Relaxed structures: amorphous SiO2/HfO2 with an oxide layer of 75% Nb and 25% Ti

Each slab has the added oxide between SiO2 below and HfO2 above. Learned potentials melted, quenched and relaxed it. DFT then relaxed only its middle, for up to 12 steps.

A slab (Hf24Nb6O115Si24Ti2), relaxed in r2SCAN:
171
Lattice="10.5 0 0 0 10.5 0 0 0 30" pbc="T T F"
O 2.688 8.373 5.375
O 5.634 8.903 5.415
O 8.114 7.74 5.472
O 8.917 5.226 5.707
O 0.233 7.231 5.696
O 9.83 2.774 5.919
O 2.514 5.866 6.045
O 7.098 3.295 6.123
Si 9.237 6.753 6.135
Si 4.132 8.754 6.077
O 1.936 1.716 6.195
Si 1.753 7.309 6.222
Si 7.04 8.724 6.219
O 4.581 2.198 6.384
Si 8.638 3.799 6.42
O 4.945 4.82 6.365
O 7.721 10.191 6.438
Si 0.407 1.832 6.746
O 3.812 10.216 6.684
O 10.269 0.332 6.791
Si 5.612 3.394 6.788
Si 3.354 1.25 6.896
Si 3.883 5.871 6.94
O 4.424 7.41 6.965
Si 8.854 0.055 7.55
O 6.888 8.104 7.74
O 9.16 6.843 7.758
O 1.863 7.658 7.842
O 8.757 3.938 8.047
O 0.353 2.418 8.285
O 8.46 1.379 8.4
O 5.71 3.415 8.393
O 3.043 1.366 8.464
O 3.432 5.638 8.495
Si 8.254 7.881 8.612
O 9.001 9.326 8.595
Si 9.342 2.672 8.878
Si 2.546 6.866 9.12
Si 5.428 3.995 9.841
Si 3.507 1.849 9.948
O 3.906 3.449 10.014
O 1.558 5.817 9.999
O 7.89 7.301 10.045
O 5.844 5.543 10.096
O 2.924 7.973 10.242
O 4.877 1.034 10.38
O 9.325 2.974 10.426
O 6.384 3.161 10.844
Si 7.073 6.223 10.933
O 2.504 1.779 11.254
Si 5.762 1.822 11.51
O 8.12 5.149 11.485
Si 1.537 5.329 11.567
Si 9.189 3.966 11.7
O 0.933 9.127 11.718
Si 2.268 8.164 11.759
O 7.051 1.009 12.033
O 0.11 4.666 11.95
O 2.646 4.272 12.141
O 6.464 7.071 12.177
O 1.774 6.728 12.342
O 9.75 0.632 12.378
Si 3.053 2.733 12.508
O 4.676 2.379 12.608
O 3.411 8.74 12.714
O 8.922 8.761 12.744
Si 10.306 9.652 12.762
Si 8.407 1.376 12.916
O 8.697 2.98 12.895
Nb 7.229 8.254 13.441
O 2.536 2.428 14.017
O 5.855 9.364 14.011
O 0.435 9.612 14.263
O 7.99 0.837 14.37
Ti 4.053 8.631 14.451
O 7.683 7.259 14.822
O 2.311 7.469 14.979
O 4.686 7.225 15.4
O 3.302 9.903 15.441
O 4.69 1.987 15.527
Si 3.234 2.749 15.475
O 3.386 4.348 15.632
Hf 6.51 1.229 15.652
Nb 1.038 8.546 15.727
O 10.034 7.657 16.132
O 9.234 5.014 16.292
Nb 3.459 6.083 16.453
O 7.493 2.537 16.648
O 2.519 2.054 16.764
Nb 8.196 7.011 16.831
O 5.759 10.345 16.79
O 6.776 5.869 16.995
Hf 3.682 0.309 17.222
O 10.35 2.265 17.27
Nb 9.013 3.57 17.304
O 1.814 6.371 17.287
O 1.579 9.469 17.317
O 7.644 8.668 17.414
O 4.455 5.991 17.915
O 4.065 9.295 18.509
Hf 1.261 2.489 18.742
O 10.426 4.318 18.749
O 8.474 6.523 18.697
Hf 6.244 9.63 18.71
O 5.029 1.18 18.778
O 2.397 0.714 18.942
O 7.868 3.843 18.945
O 2.489 4.063 18.917
Hf 6.406 5.687 19.043
O 7.54 0.729 19.104
O 5.399 3.854 19.071
Hf 1.342 5.863 19.339
O 0.229 7.762 19.305
Nb 1.599 9.182 19.268
O 6.091 7.693 19.354
O 2.633 7.493 19.49
Ti 6.365 2.36 19.595
O 0.15 10.176 19.896
O 10.289 2.273 20.216
Hf 9 0.613 20.512
Hf 3.89 0.698 20.513
Hf 3.859 4.087 20.515
Hf 9.226 4.07 20.511
Hf 9.046 7.357 20.458
Hf 4.356 7.827 20.488
O 4.972 5.859 20.608
O 5.32 9.685 20.688
O 10.327 5.775 20.81
O 8.19 9.216 20.845
O 2.613 2.35 20.939
O 7.741 5.728 20.925
O 2.652 9.477 20.948
O 5.209 2.302 21
O 7.833 2.379 21.006
O 2.435 5.512 21.012
O 3.756 0.554 22.62
O 9.005 0.556 22.619
O 3.751 4.064 22.617
O 9.002 4.056 22.62
O 3.757 7.556 22.617
O 9.006 7.559 22.617
O 1.229 0.558 22.815
O 6.479 0.557 22.811
O 1.226 4.057 22.815
O 6.476 4.058 22.814
O 1.232 7.559 22.809
O 6.481 7.559 22.817
Hf 2.342 2.308 23.104
Hf 7.593 2.308 23.103
Hf 2.345 5.809 23.101
Hf 7.593 5.808 23.103
Hf 2.348 9.309 23.103
Hf 7.597 9.308 23.104
Hf 5.013 0.556 24.201
Hf 10.26 0.555 24.203
Hf 5.005 4.058 24.201
Hf 10.256 4.056 24.203
Hf 5.01 7.557 24.203
Hf 10.263 7.557 24.199
O 0.906 2.307 24.63
O 3.716 2.313 24.572
O 6.156 2.306 24.626
O 8.965 2.308 24.576
O 0.906 5.808 24.624
O 3.713 5.811 24.578
O 6.155 5.806 24.628
O 8.966 5.811 24.574
O 0.912 9.306 24.626
O 3.721 9.307 24.577
O 6.162 9.309 24.629
O 8.972 9.309 24.577

A slab (Hf24Nb6O115Si24Ti2), relaxed in r2SCAN:
171
Lattice="10.5 0 0 0 10.5 0 0 0 30" pbc="T T F"
O 8.064 9.692 5.394
O 6.904 7.275 5.635
O 8.141 2.042 5.835
O 1.685 6.778 5.905
O 9.667 7.594 5.91
O 1.143 9.414 5.899
O 4.306 6.373 6.032
Si 8.178 8.204 6.099
O 1.596 1.596 6.213
O 2.412 4.269 6.273
Si 8.206 0.493 6.389
Si 0.683 7.931 6.433
O 10.346 3.455 6.588
Si 2.838 5.842 6.559
Si 5.647 7.048 6.688
Si 0.858 0.258 6.781
Si 1.409 3.101 6.846
O 9.749 0.4 6.903
Si 8.802 3.103 6.912
O 8.108 4.556 7.087
O 5.395 8.51 7.417
O 6.993 0.261 7.484
O 7.948 8.412 7.72
O 6.148 6.028 7.836
O 0.767 7.976 8.063
O 2.857 6.079 8.153
Si 6.639 9.309 8.152
O 8.52 2.298 8.308
O 1.36 10.481 8.304
O 1.627 2.932 8.433
Si 7.375 5.182 8.404
O 4.18 1.437 8.911
O 8.425 6.138 9.122
Si 0.899 9.18 9.154
Si 2.951 2.493 9.305
O 6.852 3.969 9.338
O 3.715 3.916 9.47
O 5.92 9.734 9.534
Si 3.133 5.418 9.644
Si 7.728 2.672 9.705
O 9.945 9.658 9.702
Si 5.286 0.693 9.906
O 6.608 1.6 10.118
O 1.616 5.316 10.229
O 1.719 8.732 10.525
O 2.296 1.842 10.648
Si 8.246 6.657 10.63
O 4.181 6.136 10.709
O 8.049 8.251 10.742
O 8.7 3.1 10.941
Si 9.132 9.392 11.058
O 6.843 6.119 11.192
O 9.663 6.184 11.236
O 4.463 0.436 11.291
Si 0.631 5.527 11.481
O 8.438 0.206 11.65
Si 3.329 1.471 11.835
Si 5.366 6.158 11.864
Si 1.22 8.3 12.048
O 4.09 2.862 12.119
O 0.331 4.09 12.181
O 10.16 8.781 12.151
O 1.389 6.708 12.309
Si 9.305 3.501 12.415
O 5.447 4.84 12.816
O 5.205 7.489 12.816
O 6.518 2.223 12.925
Si 5.266 3.274 13.12
O 2.623 0.988 13.18
Nb 7.771 0.832 13.331
O 9.195 2.162 13.337
O 8.581 4.685 13.256
O 1.722 8.971 13.44
O 6.742 9.617 13.358
Si 6.096 8.264 13.96
O 9.352 10.263 14.421
O 4.727 3.017 14.645
O 7.121 7.141 14.563
O 10.091 7.326 14.661
Nb 0.357 8.957 14.839
Ti 2.533 1.411 14.944
Hf 8.638 5.741 14.916
O 7.13 0.929 15.262
O 1.891 3.004 15.377
O 5.416 8.704 15.449
O 4.729 5.824 15.453
O 1.171 0.483 15.705
O 7.037 4.707 15.776
O 3.785 0.603 16.116
O 1.85 8.658 16.126
Ti 8.791 0.217 16.206
Nb 4.865 4.19 16.204
O 9.627 4.407 16.152
Hf 5.751 0.056 16.476
O 1.569 5.97 16.543
Hf 6.136 6.876 16.628
O 9.895 9.233 16.663
Hf 1.057 4.109 16.811
O 8.307 6.812 16.793
O 7.538 9.561 16.914
O 8.859 1.782 17.07
O 5.915 2.664 17.315
Hf 7.922 3.522 17.252
O 3.388 4.127 17.333
Nb 2.283 7.396 17.518
Nb 2.022 0.066 17.594
O 4.135 7.14 17.589
O 5.751 5.208 17.823
Nb 8.825 8.158 18.025
O 0.277 7.602 18.288
O 6.736 7.708 18.433
O 5.753 0.318 18.457
O 0.434 0.363 18.464
O 2.944 1.383 18.491
O 2.599 9.131 18.548
O 0.458 3.589 18.569
Hf 4.675 2.187 18.992
O 8.24 4.047 19.052
Hf 4.211 5.501 19.191
O 2.336 6.446 19.346
O 8.491 9.599 19.388
O 8.917 7.056 19.744
O 3.97 3.755 19.86
Hf 9.804 3.491 20.184
Hf 0.534 7.051 20.225
Hf 6.882 0.24 20.263
Hf 10.106 0.23 20.263
O 8.492 1.5 20.271
Hf 6.981 7.239 20.379
O 5.588 5.869 20.584
O 5.586 1.696 20.689
O 0.429 1.932 20.834
O 0.074 5.237 20.845
O 0.331 8.927 20.848
O 6.078 8.934 20.828
O 1.8 0.136 22.473
O 7.049 0.142 22.48
O 1.8 3.643 22.473
O 7.056 3.639 22.481
O 1.804 7.138 22.473
O 7.055 7.133 22.478
O 4.524 0.141 22.675
O 9.77 0.139 22.665
O 4.526 3.639 22.667
O 9.776 3.643 22.677
O 4.528 7.139 22.675
O 9.777 7.142 22.67
Hf 0.386 1.889 22.953
Hf 5.641 1.891 22.964
Hf 0.391 5.393 22.959
Hf 5.642 5.388 22.961
Hf 0.39 8.892 22.955
Hf 5.638 8.89 22.961
Hf 3.049 0.138 24.06
Hf 8.304 0.138 24.062
Hf 3.052 3.638 24.057
Hf 8.304 3.64 24.068
Hf 3.052 7.138 24.061
Hf 8.306 7.139 24.063
O 1.753 1.889 24.426
O 7.006 1.893 24.441
O 1.755 5.394 24.436
O 7.007 5.389 24.439
O 1.757 8.891 24.43
O 7.009 8.888 24.431
O 4.195 1.893 24.485
O 9.448 1.885 24.481
O 4.197 5.385 24.48
O 9.45 5.394 24.486
O 4.198 8.888 24.486
O 9.451 8.891 24.483

A slab (Hf24Nb6O115Si24Ti2), relaxed in r2SCAN:
171
Lattice="10.5 0 0 0 10.5 0 0 0 30" pbc="T T F"
O 3.106 8.949 5.37
O 0.48 10.253 5.399
O 5.95 8.423 5.521
O 4.925 0.256 5.851
Si 4.584 9.181 6.048
O 8.492 9.428 5.958
O 8.967 1.576 6.1
Si 1.683 9.349 6.093
O 7.892 6.78 6.196
Si 9.61 0.079 6.278
Si 7.364 8.308 6.366
O 0.907 7.991 6.487
O 6.48 2.259 6.614
O 8.209 4.13 6.79
O 10.202 5.732 6.909
Si 8.014 2.541 7.022
Si 5.309 1.259 7.055
Si 8.597 5.654 7.14
O 3.987 2.076 7.423
O 2.145 10.183 7.405
Si 0.682 6.831 7.565
O 4.511 8.769 7.642
O 10.131 0.107 7.835
O 2.105 6.207 7.937
O 7.072 8.589 7.949
O 5.833 0.377 8.318
Si 1.116 0.447 8.398
O 1.533 2.036 8.383
O 8.243 2.182 8.594
Si 3.064 2.583 8.621
Si 5.747 9.278 8.588
O 3.358 4.165 8.689
O 8.265 6.064 8.69
O 0.012 7.313 8.97
Si 2.675 5.5 9.256
Si 9.093 7.06 9.719
O 3.845 1.913 9.848
O 1.282 10.439 9.938
O 5.409 8.625 9.992
O 1.36 4.828 10.062
Si 8.525 2.134 10.189
O 8.523 8.526 10.167
O 3.446 6.435 10.318
O 9.913 2.957 10.539
O 8.729 0.584 10.65
O 7.226 2.623 11.014
Si 0.78 3.674 11.053
O 9.198 6.255 11.13
Si 8.273 9.685 11.288
Si 3.43 1.901 11.386
O 1.961 2.599 11.406
O 2.053 8.442 11.427
Si 1.9 10.058 11.397
Si 5.835 8.321 11.515
O 3.311 0.315 11.713
Si 3.101 7.246 11.708
O 6.771 7.03 11.754
O 6.72 9.645 11.835
O 4.555 2.675 12.243
Si 8.033 6.162 12.265
O 4.456 7.941 12.279
O 0.53 4.361 12.5
O 7.538 4.668 12.473
O 9.082 9.369 12.644
O 1.018 0.053 12.654
Nb 6.36 3.177 12.696
O 2.476 6.203 12.774
Si 1.502 5.141 13.52
O 7.149 1.807 13.682
O 8.591 6.719 13.685
Hf 10.222 10.072 13.988
O 5.815 4.034 14.296
O 2.42 4.123 14.414
O 0.471 5.848 14.525
Si 9.745 6.844 14.773
O 9.219 0.955 14.913
O 10.382 8.346 14.935
Si 7.73 1.499 15.178
O 6.787 0.357 15.855
Nb 2.742 3.402 16.141
O 1.836 1.788 16.19
O 7.598 2.812 16.16
O 6.663 6.006 16.229
Hf 5.912 4.141 16.262
O 9.284 6.695 16.328
O 4.432 2.731 16.387
O 1.94 7.315 16.511
O 4.073 5.218 16.74
O 0.583 9.937 17.038
O 9.913 2.174 17.251
O 1.676 4.46 17.342
Hf 0.179 7.902 17.314
O 7.682 8.647 17.44
O 4.946 9.085 17.421
Nb 6.418 10.139 17.571
Nb 2.746 6.176 17.703
Nb 7.484 6.791 17.672
Nb 0.858 1.102 17.773
Ti 8.366 2.791 18.172
O 6.891 4.093 18.212
O 7.587 1.193 18.479
O 5.197 0.758 18.641
O 8.801 6.09 18.728
O 0.838 6.448 18.703
O 2.05 2.493 18.864
O 3.175 7.689 18.867
O 9.881 8.547 18.996
O 2.458 0.062 19.142
O 6.242 6.602 19.153
O 9.925 3.679 19.321
Hf 4.168 9.492 19.344
O 10.166 0.875 19.402
Ti 1.261 4.169 19.523
O 2.886 5.212 19.532
O 6.305 9.441 19.798
Hf 6.367 4.496 20.242
Hf 6.347 1.206 20.375
O 5.226 2.877 20.391
O 7.823 2.852 20.37
Hf 9.767 6.645 20.439
Hf 2.63 1.472 20.624
Hf 9.941 9.595 20.627
Hf 2.594 6.942 20.722
Hf 9.742 2.214 20.856
Hf 6.343 7.632 20.907
O 1.183 2.975 21.047
O 0.894 8.08 20.971
O 8.42 8.149 21.011
O 4.336 8.2 20.974
O 4.419 0.415 21.094
O 0.939 5.505 21.132
O 8.344 0.438 21.201
O 7.973 5.547 21.177
O 4.973 5.64 21.201
O 1.042 0.35 21.304
O 2.852 1.562 22.827
O 6.353 1.562 22.831
O 9.853 1.563 22.83
O 2.854 6.814 22.836
O 6.353 6.81 22.833
O 9.856 6.814 22.833
O 2.856 4.287 23.026
O 6.355 4.283 23.027
O 9.856 4.287 23.03
O 2.856 9.535 23.029
O 6.356 9.533 23.025
O 9.854 9.535 23.027
Hf 1.104 0.15 23.311
Hf 4.607 0.148 23.311
Hf 8.106 0.15 23.314
Hf 1.105 5.402 23.318
Hf 4.606 5.401 23.316
Hf 8.106 5.399 23.315
Hf 2.855 2.812 24.413
Hf 6.354 2.811 24.416
Hf 9.855 2.812 24.416
Hf 2.854 8.064 24.421
Hf 6.355 8.062 24.417
Hf 9.854 8.063 24.418
O 1.105 1.517 24.783
O 4.605 1.516 24.781
O 8.106 1.516 24.788
O 1.108 3.957 24.84
O 4.605 3.958 24.841
O 8.104 3.957 24.842
O 1.104 6.768 24.792
O 4.606 6.767 24.789
O 8.105 6.767 24.787
O 1.104 9.21 24.84
O 4.606 9.209 24.841
O 8.103 9.208 24.841

A slab (Hf24Nb6O115Si24Ti2), relaxed in r2SCAN:
171
Lattice="10.5 0 0 0 10.5 0 0 0 30" pbc="T T F"
O 5.563 3.87 5.4
O 8.309 4.967 5.415
O 2.836 3.386 5.635
O 0.028 6.51 5.674
O 0.514 9.245 5.79
O 0.252 3.848 5.898
O 1.137 1.319 6.092
Si 7.028 4.199 6.102
Si 9.777 5.136 6.136
O 6.629 0.207 6.295
O 9.182 0.542 6.314
O 7.637 2.713 6.311
Si 4.324 3.213 6.277
O 4.456 1.588 6.405
Si 1.472 2.885 6.371
Si 0.607 7.782 6.504
O 4.326 9.26 6.454
Si 0.201 0.11 6.625
Si 5.103 0.162 6.847
Si 7.81 1.194 6.81
O 2.194 7.564 6.822
O 6.644 5.121 7.397
Si 3.623 8.075 7.393
O 4.559 6.758 7.606
O 4.365 4.037 7.699
O 9.522 5.233 7.724
O 10.154 7.907 7.827
O 1.792 2.909 7.963
Si 5.218 5.362 8.165
O 0.399 10.289 8.246
O 7.838 1.337 8.412
O 5.194 0.178 8.454
O 3.38 8.829 8.818
Si 10.381 8.952 9.06
Si 9.508 4.919 9.33
Si 1.51 3.138 9.584
O 10.482 3.66 9.572
Si 4.402 9.828 9.599
O 5.446 5.308 9.748
O 8.924 9.018 9.722
O 7.988 4.621 9.787
Si 7.444 1.643 9.921
O 1.007 8.45 10.009
O 6.281 2.753 10.175
O 2.433 4.344 10.271
Si 6.56 4.343 10.448
O 9.968 6.032 10.436
O 3.734 0.438 10.53
O 7.133 0.205 10.603
O 1.599 1.79 10.553
O 5.264 8.862 10.56
O 8.749 2.167 10.754
Si 8.269 9.611 11.045
O 2.541 6.976 11.37
Si 2.478 0.725 11.499
Si 1.46 8.206 11.517
Si 2.467 5.34 11.59
O 7.479 8.515 11.92
O 9.473 10.384 11.852
O 6.388 4.746 12.012
Si 5.849 8.629 12.042
O 1.939 9.707 11.956
Si 9.093 1.44 12.143
Si 10.216 6.019 12.074
O 1.048 5.088 12.362
O 0.213 7.574 12.381
O 3.789 5.021 12.497
O 5.261 7.225 12.523
Si 5.254 5.642 12.844
O 2.931 1.415 12.883
O 8.977 5.475 12.947
O 7.693 1.309 12.962
O 10.123 2.283 13.027
O 5.563 9.865 13.103
Nb 6.297 0.84 14.108
O 5.842 5.501 14.329
Hf 7.805 4.847 14.477
O 1.048 0.65 14.629
O 6.845 2.914 14.656
Ti 2.776 1.539 14.764
O 4.778 1.669 14.927
Nb 0.004 2.428 14.89
O 1.726 3.075 15.079
O 9.352 3.781 15.329
O 7.159 0.066 15.503
O 8.558 6.414 15.526
Ti 5.755 2.973 16.206
O 2.83 0.651 16.343
O 9.896 1.284 16.418
O 1.929 8.445 16.417
O 9.512 9.099 16.538
Hf 1.078 10.239 16.512
O 6.639 4.635 16.566
O 3.796 6.441 16.752
O 4.148 3.473 16.923
Nb 9.086 7.316 17.006
Hf 8.258 0.419 17.207
O 0.294 6.511 17.215
O 6.768 7.392 17.18
O 6.709 1.94 17.418
Nb 5.501 6.007 17.352
Nb 2.093 7.062 17.627
O 0.977 10.447 18.465
O 1.632 2.697 18.678
O 8.231 9.592 18.734
Hf 3.453 3.373 18.826
O 2.372 5.328 18.832
O 8.736 1.556 18.9
O 5.449 4.512 18.874
O 8.63 6.904 18.851
O 5.515 9.631 18.897
O 5.129 6.925 19.052
O 8.659 4.052 19.174
O 1.928 7.965 19.204
Hf 6.809 8.149 19.299
Hf 6.928 2.844 19.39
Hf 10.372 2.709 19.499
O 4.732 1.982 19.561
Hf 1.414 9.939 20.291
Hf 8.701 0.085 20.524
Hf 5.172 0.193 20.456
Hf 8.852 5.581 20.505
Hf 5.255 5.597 20.649
O 0.038 1.142 20.68
O 6.999 1.329 20.676
Nb 1.957 5.836 20.68
O 0.186 6.473 20.675
O 7.016 6.628 20.763
O 3.393 4.183 20.859
O 3.364 9.825 20.879
O 10.471 4.003 20.99
O 6.783 4.078 21.022
O 10.229 9.151 20.979
O 6.963 9.303 21.012
O 3.451 6.765 21.127
O 1.665 5.213 22.647
O 5.164 5.213 22.647
O 1.656 10.463 22.634
O 5.161 10.461 22.633
O 8.66 10.465 22.634
O 8.667 5.218 22.653
O 1.66 2.687 22.838
O 5.163 2.686 22.835
O 8.663 2.69 22.842
O 1.665 7.934 22.831
O 5.163 7.931 22.831
O 8.664 7.936 22.839
Hf 3.413 3.801 23.127
Hf 6.913 3.804 23.132
Hf 10.413 3.804 23.134
Hf 3.414 9.05 23.113
Hf 6.912 9.049 23.117
Hf 10.415 9.052 23.115
Hf 1.66 1.212 24.221
Hf 5.161 1.212 24.22
Hf 8.66 1.212 24.223
Hf 1.666 6.467 24.229
Hf 5.164 6.465 24.23
Hf 8.666 6.468 24.235
O 3.416 5.17 24.602
O 6.914 5.17 24.607
O 10.421 5.171 24.61
O 3.414 7.615 24.649
O 10.418 7.614 24.649
O 3.411 10.418 24.585
O 6.91 10.417 24.59
O 10.408 10.417 24.59
O 3.411 2.359 24.651
O 6.91 2.359 24.654
O 10.411 2.358 24.656
O 6.912 7.613 24.651

A slab (Hf24Nb6O115Si24Ti2), relaxed in r2SCAN:
171
Lattice="10.5 0 0 0 10.5 0 0 0 30" pbc="T T F"
O 8.124 0.929 5.427
O 9.106 3.44 5.627
O 7.974 6.078 5.571
O 7.489 8.835 5.644
O 5.513 0.102 5.74
O 0.269 1.223 5.699
Si 9.298 1.867 6.065
Si 7.098 10.354 6.088
O 2.879 0.58 6.239
O 4.642 2.486 6.331
Si 8.251 4.642 6.349
Si 7.268 7.373 6.324
O 5.643 7.14 6.364
O 6.774 4.021 6.549
O 1.047 9.253 6.503
Si 1.318 0.357 6.619
Si 4.408 0.924 6.623
O 4.247 4.987 6.586
O 2.831 7.26 6.683
Si 5.257 3.793 7.018
Si 4.265 6.544 7.006
Si 1.547 7.996 7.409
O 7.22 0.104 7.7
O 9.171 1.807 7.685
O 9.016 5.047 7.738
O 0.276 7.023 7.692
O 8.074 7.434 7.758
O 4.71 0.629 8.213
O 1.049 0.831 8.156
Si 9.333 6.546 8.312
O 5.75 8.758 8.517
O 5.366 3.629 8.63
O 4.401 6.579 8.628
Si 10.263 1.562 8.837
O 2.059 8.61 8.817
Si 6.03 10.327 8.754
O 2.837 3.448 9.19
O 0.182 3.067 9.252
Si 5.102 7.683 9.57
Si 4.312 3.555 9.866
O 9.626 6.58 9.917
O 9.721 0.713 10.09
Si 1.473 3.549 10.057
O 6.386 0.061 10.295
Si 2.385 8.716 10.372
O 1.282 5.089 10.476
O 6.281 7.105 10.529
O 3.943 8.287 10.548
O 4.587 2.237 10.774
Si 0.409 6.37 10.924
O 2.239 10.245 10.874
O 4.285 4.778 10.981
O 1.348 7.687 11.081
O 1.637 2.479 11.267
Si 9.444 0.784 11.692
Si 1.861 0.978 11.857
Si 6.639 10.271 11.881
O 8.789 2.236 12.041
Si 6.432 7.32 12.144
O 8.257 10.25 12.068
O 0.384 0.56 12.439
Si 4.601 1.935 12.369
O 10.392 6.034 12.416
O 5.997 8.875 12.388
Si 4.479 4.94 12.599
O 5.866 0.968 12.671
O 3.182 1.221 12.805
O 5.543 6.146 12.843
O 7.931 7.298 12.764
O 8.018 4.735 12.974
O 4.869 3.396 13.106
O 3.216 5.342 13.538
Nb 8.422 3.124 13.68
Nb 9.174 6.325 13.809
O 9.912 2.199 14.467
O 6.975 2.623 14.754
O 8.187 9.546 14.838
O 10.307 7.354 14.864
O 9.367 4.605 14.957
Si 2.863 5.103 15.127
O 1.69 3.978 15.199
O 4.329 1.519 15.533
O 7.959 6.608 15.634
Ti 0.415 2.858 15.782
O 4.186 4.409 15.836
Nb 5.506 2.991 15.939
O 2.301 6.425 15.878
O 1.396 1.375 16.246
Nb 8.288 8.539 16.212
Ti 0.848 7.333 16.674
Nb 3.072 0.775 16.784
Nb 8.614 5.103 16.764
O 6.849 4.434 16.882
O 10.086 8.843 17.049
O 3.01 9.47 17.04
O 9.821 3.496 17.149
O 6.735 8.929 17.106
O 10.143 6.162 17.221
O 5.899 2.3 17.536
O 3.55 1.795 18.233
O 1.41 7.544 18.515
O 8.381 4.956 18.805
O 4.791 7.505 18.856
O 8.284 7.609 18.852
O 1.18 2.328 18.998
O 8.313 2.447 19.034
Hf 6.642 3.633 19.017
O 4.696 4.509 19.017
O 1.326 4.796 18.997
O 1.277 10.033 19.043
O 4.799 10.04 18.975
O 8.318 10.126 18.993
Hf 3.102 8.789 19.122
Hf 6.501 8.777 19.147
Hf 10.002 8.9 19.183
Hf 2.89 3.514 19.348
Hf 10.058 3.475 19.345
O 6.245 2.108 20.328
Hf 8.202 0.975 20.445
Hf 4.787 6.14 20.381
Hf 1.305 6.209 20.426
Hf 8.296 6.285 20.44
Hf 4.709 0.839 20.491
Hf 1.236 0.916 20.49
O 2.995 7.311 20.58
O 10.128 7.371 20.558
O 6.522 7.321 20.666
O 3.064 2.097 20.762
O 9.996 2.061 20.81
O 6.627 4.816 20.777
O 3.008 4.82 20.944
O 9.989 4.841 20.897
O 3.03 10.008 20.882
O 6.515 10.088 20.903
O 10.001 10.074 20.914
O 1.27 0.699 22.568
O 4.77 0.706 22.564
O 8.27 0.706 22.567
O 1.274 5.949 22.572
O 4.771 5.957 22.569
O 8.27 5.958 22.572
O 1.272 3.423 22.762
O 4.771 3.431 22.765
O 8.274 3.432 22.76
O 1.271 8.673 22.753
O 4.772 8.68 22.767
O 8.27 8.68 22.765
Hf 3.02 9.793 23.046
Hf 10.022 9.795 23.047
Hf 3.021 4.544 23.054
Hf 6.522 4.548 23.05
Hf 10.024 4.546 23.053
Hf 6.52 9.796 23.052
Hf 8.271 1.962 24.149
Hf 1.27 1.955 24.153
Hf 4.77 1.958 24.15
Hf 1.271 7.21 24.151
Hf 4.77 7.208 24.156
Hf 8.27 7.211 24.156
O 3.019 0.663 24.518
O 6.518 0.668 24.521
O 10.02 0.665 24.52
O 3.023 5.916 24.526
O 6.519 5.917 24.524
O 10.021 5.918 24.525
O 3.019 3.105 24.582
O 6.523 3.108 24.575
O 10.021 3.107 24.579
O 3.016 8.358 24.577
O 6.521 8.359 24.584
O 10.024 8.36 24.576
